Relaxed crystal structures

Ca3Co5Al2Si5 (I4mm), relaxed in r2SCAN:
{"group": "I4mm", "cell": {"a": 3.91, "c": 30.344}, "sites": [["Al", "4b", 0, 0.5, 0], ["Co", "4b", 0, 0.5, 0.1747], ["Co", "4b", 0, 0.5, 0.3357], ["Co", "2a", 0, 0, 0.4546], ["Si", "2a", 0, 0, 0.0554], ["Si", "2a", 0, 0, 0.1373], ["Si", "2a", 0, 0, 0.7122], ["Si", "2a", 0, 0, 0.7989], ["Si", "2a", 0, 0, 0.3751], ["Ca", "2a", 0, 0, 0.594], ["Ca", "2a", 0, 0, 0.2551], ["Ca", "2a", 0, 0, 0.9148]]}

Co2Al3Si (P4/nmm), relaxed in r2SCAN:
{"group": "P4/nmm", "origin": 2, "cell": {"a": 3.924, "c": 11.06}, "sites": [["Si", "2a", 0.75, 0.25, 0], ["Al", "2b", 0.75, 0.25, 0.5], ["Al", "4f", 0.75, 0.25, 0.244], ["Co", "2c", 0.25, 0.25, 0.1078], ["Co", "2c", 0.25, 0.25, 0.6284]]}

Ni2Al3Si (P4/nmm), relaxed in r2SCAN:
{"group": "P4/nmm", "origin": 2, "cell": {"a": 3.94, "c": 11.113}, "sites": [["Si", "2a", 0.75, 0.25, 0], ["Al", "2b", 0.75, 0.25, 0.5], ["Al", "4f", 0.75, 0.25, 0.2445], ["Ni", "2c", 0.25, 0.25, 0.1093], ["Ni", "2c", 0.25, 0.25, 0.6292]]}

CaCo2AlSi2 (Amm2), relaxed in r2SCAN:
{"group": "Amm2", "cell": {"a": 3.92, "b": 3.901, "c": 23.325}, "sites": [["Co", "2b", 0.5, 0, 0.0004], ["Co", "2a", 0, 0, 0.5], ["Si", "2a", 0, 0, 0.0488], ["Ca", "2b", 0.5, 0, 0.6065], ["Si", "2a", 0, 0, 0.1598], ["Co", "2b", 0.5, 0, 0.2084], ["Co", "2a", 0, 0, 0.7112], ["Al", "2a", 0, 0, 0.2753], ["Al", "2b", 0.5, 0, 0.7708], ["Si", "2b", 0.5, 0, 0.3451], ["Ca", "2a", 0, 0, 0.8946], ["Si", "2b", 0.5, 0, 0.4522]]}

Ca3Co5Al2Si5 (Pmm2), relaxed in r2SCAN:
{"group": "Pmm2", "cell": {"a": 3.971, "b": 3.897, "c": 14.955}, "sites": [["Co", "1b", 0, 0.5, 0], ["Co", "1c", 0.5, 0, 0], ["Si", "1a", 0, 0, 0.076], ["Ca", "1d", 0.5, 0.5, 0.1652], ["Si", "1a", 0, 0, 0.2479], ["Co", "1b", 0, 0.5, 0.3234], ["Co", "1c", 0.5, 0, 0.3271], ["Al", "1a", 0, 0, 0.4274], ["Al", "1d", 0.5, 0.5, 0.4209], ["Co", "1c", 0.5, 0, 0.5177], ["Ca", "1b", 0, 0.5, 0.5956], ["Si", "1c", 0.5, 0, 0.6689], ["Si", "1d", 0.5, 0.5, 0.7585], ["Ca", "1a", 0, 0, 0.84], ["Si", "1d", 0.5, 0.5, 0.9246]]}

Ca3Co5AlSi6 (Pmm2), relaxed in r2SCAN:
{"group": "Pmm2", "cell": {"a": 3.969, "b": 3.859, "c": 14.871}, "sites": [["Co", "1b", 0, 0.5, -0.0004], ["Co", "1c", 0.5, 0, 0.0003], ["Si", "1a", 0, 0, 0.0772], ["Ca", "1d", 0.5, 0.5, 0.1659], ["Si", "1a", 0, 0, 0.2487], ["Co", "1b", 0, 0.5, 0.3294], ["Co", "1c", 0.5, 0, 0.3324], ["Al", "1a", 0, 0, 0.4297], ["Si", "1d", 0.5, 0.5, 0.4225], ["Co", "1c", 0.5, 0, 0.513], ["Ca", "1b", 0, 0.5, 0.5936], ["Si", "1c", 0.5, 0, 0.6657], ["Si", "1d", 0.5, 0.5, 0.7563], ["Ca", "1a", 0, 0, 0.8386], ["Si", "1d", 0.5, 0.5, 0.9239]]}

Ca3Co5Al2Si5 (Imm2), relaxed in r2SCAN:
{"group": "Imm2", "cell": {"a": 3.936, "b": 3.933, "c": 30.265}, "sites": [["Al", "2b", 0, 0.5, 0], ["Si", "2b", 0, 0.5, 0.4958], ["Si", "2a", 0, 0, 0.0529], ["Si", "2a", 0, 0, 0.1346], ["Ca", "2a", 0, 0, 0.5901], ["Co", "2b", 0, 0.5, 0.1715], ["Co", "2b", 0, 0.5, 0.6714], ["Si", "2a", 0, 0, 0.7088], ["Si", "2a", 0, 0, 0.7964], ["Ca", "2a", 0, 0, 0.2521], ["Co", "2b", 0, 0.5, 0.3302], ["Co", "2b", 0, 0.5, 0.8304], ["Al", "2a", 0, 0, 0.3732], ["Co", "2a", 0, 0, 0.4594], ["Ca", "2a", 0, 0, 0.9144]]}

Ca3Co5AlSi6 (Imm2), relaxed in r2SCAN:
{"group": "Imm2", "cell": {"a": 3.895, "b": 3.897, "c": 30.187}, "sites": [["Al", "2b", 0, 0.5, 0], ["Si", "2b", 0, 0.5, 0.496], ["Si", "2a", 0, 0, 0.0534], ["Si", "2a", 0, 0, 0.1357], ["Ca", "2a", 0, 0, 0.5912], ["Co", "2b", 0, 0.5, 0.1731], ["Co", "2b", 0, 0.5, 0.673], ["Si", "2a", 0, 0, 0.7108], ["Si", "2a", 0, 0, 0.7988], ["Ca", "2a", 0, 0, 0.2543], ["Co", "2b", 0, 0.5, 0.3358], ["Co", "2b", 0, 0.5, 0.8359], ["Si", "2a", 0, 0, 0.3761], ["Co", "2a", 0, 0, 0.4581], ["Ca", "2a", 0, 0, 0.9144]]}

CaCo2AlSi2 (Pmm2), relaxed in r2SCAN:
{"group": "Pmm2", "cell": {"a": 3.91, "b": 3.912, "c": 17.779}, "sites": [["Al", "1b", 0, 0.5, 0], ["Al", "1c", 0.5, 0, -0.0028], ["Si", "1a", 0, 0, 0.0926], ["Ca", "1d", 0.5, 0.5, 0.1589], ["Si", "1a", 0, 0, 0.233], ["Co", "1b", 0, 0.5, 0.2965], ["Co", "1c", 0.5, 0, 0.2967], ["Si", "1d", 0.5, 0.5, 0.3604], ["Ca", "1a", 0, 0, 0.4337], ["Si", "1d", 0.5, 0.5, 0.5083], ["Co", "1b", 0, 0.5, 0.5708], ["Co", "1c", 0.5, 0, 0.5707], ["Si", "1a", 0, 0, 0.637], ["Ca", "1d", 0.5, 0.5, 0.7081], ["Co", "1a", 0, 0, 0.769], ["Al", "1b", 0, 0.5, 0.8476], ["Si", "1c", 0.5, 0, 0.8456], ["Co", "1d", 0.5, 0.5, 0.9215]]}

CaCo2AlSi2 (Cmcm), relaxed in r2SCAN:
{"group": "Cmcm", "cell": {"a": 3.976, "b": 22.811, "c": 3.913}, "sites": [["Si", "4c", 0, 0.0276, 0.25], ["Si", "4c", 0, 0.1358, 0.25], ["Ca", "4c", 0, 0.4176, 0.25], ["Co", "4c", 0, 0.686, 0.25], ["Co", "4c", 0, 0.8146, 0.25], ["Al", "4c", 0, 0.2537, 0.25]]}

CaCo2AlSi2 (Cmmm), relaxed in r2SCAN:
{"group": "Cmmm", "cell": {"a": 5.103, "b": 9.137, "c": 3.763}, "sites": [["Ca", "2a", 0, 0, 0], ["Co", "4i", 0, 0.316, 0], ["Al", "2c", 0.5, 0, 0.5], ["Si", "4f", 0.25, 0.25, 0.5]]}
